Hexagonal Sr3As2P from first principles

Sr3As2P was modelled from Ca3As2P (P-62m; itself a constructed crystal) by replacing Ca by Sr.

How was it computed?
The geometry is from HSE06 (VASP, 450 eV cutoff) under symmetry constraints. Values from r2SCAN (VASP) and the machine-learned potential MACE-MPA-0 follow a separate relaxation.

Computing times, on virtual CPUs of a shared Intel Xeon server
Method | k-points | One run
HSE06 (VASP) | 3×3×3 | 8.6 min on 16 CPUs
r2SCAN (VASP) | 5×5×5 | 4.3 min on 2 CPUs
MACE-MPA-0 | n/a | under 1 s on 1 CPU
One run is the wall time to compute the 12-atom cell from scratch, at fixed geometry with those k-points, plus any analysis of its bands, orbitals and charges, which differs between methods. Semilocal runs correct the energies, forces and stresses of HSE06 (VASP) for a coarse k-mesh, and a single run's time leaves them out.

The formation energy's elemental references include orthorhombic P. The HSE06 k-mesh is coarse, which can put its gap about 0.05 eV off.

Where are the atoms?
The crystal is hexagonal (P-62m). Its primitive cell in extended XYZ format, in Å:
12
Lattice="8.2167 0 0 -4.1084 7.1159 0 0 0 6.1479" pbc="T T T"
P 0 0 1.94
P 0 0 4.208
Sr 2.492 0 0
Sr 2.862 4.958 0
Sr -1.246 2.158 0
Sr 5.333 0 3.074
Sr 1.442 2.497 3.074
Sr -2.667 4.619 3.074
As 0 4.744 1.271
As 0 4.744 4.877
As 4.108 2.372 1.271
As 4.108 2.372 4.877

What is known of its stability?
At 0 K, MACE-MPA-0 finds no imaginary vibration in a supercell of 24 atoms.

What does the calculation predict?
Property | Method and value
Band gap (eV) | HSE06 gives 0.73, r2SCAN gives 0.37
Formation energy (eV/atom) | HSE06 gives −1.201, r2SCAN gives −1.283, MACE-MPA-0 gives −1.079
Volume per atom (Å³) | HSE06 gives 29.96, r2SCAN gives 30.10, MACE-MPA-0 gives 30.01
Bulk modulus (GPa) | MACE-MPA-0 gives 42
Harmonic-mean electron mass (m_e) | r2SCAN gives 0.215

In HSE06 the gap is indirect; the valence edge is mainly As p and P p. Local-orbital LDA in the program SIESTA disagrees on the band gap, giving 0.00 eV. PBEsol in the program GPAW disagrees on the band gap, giving 0.04 eV.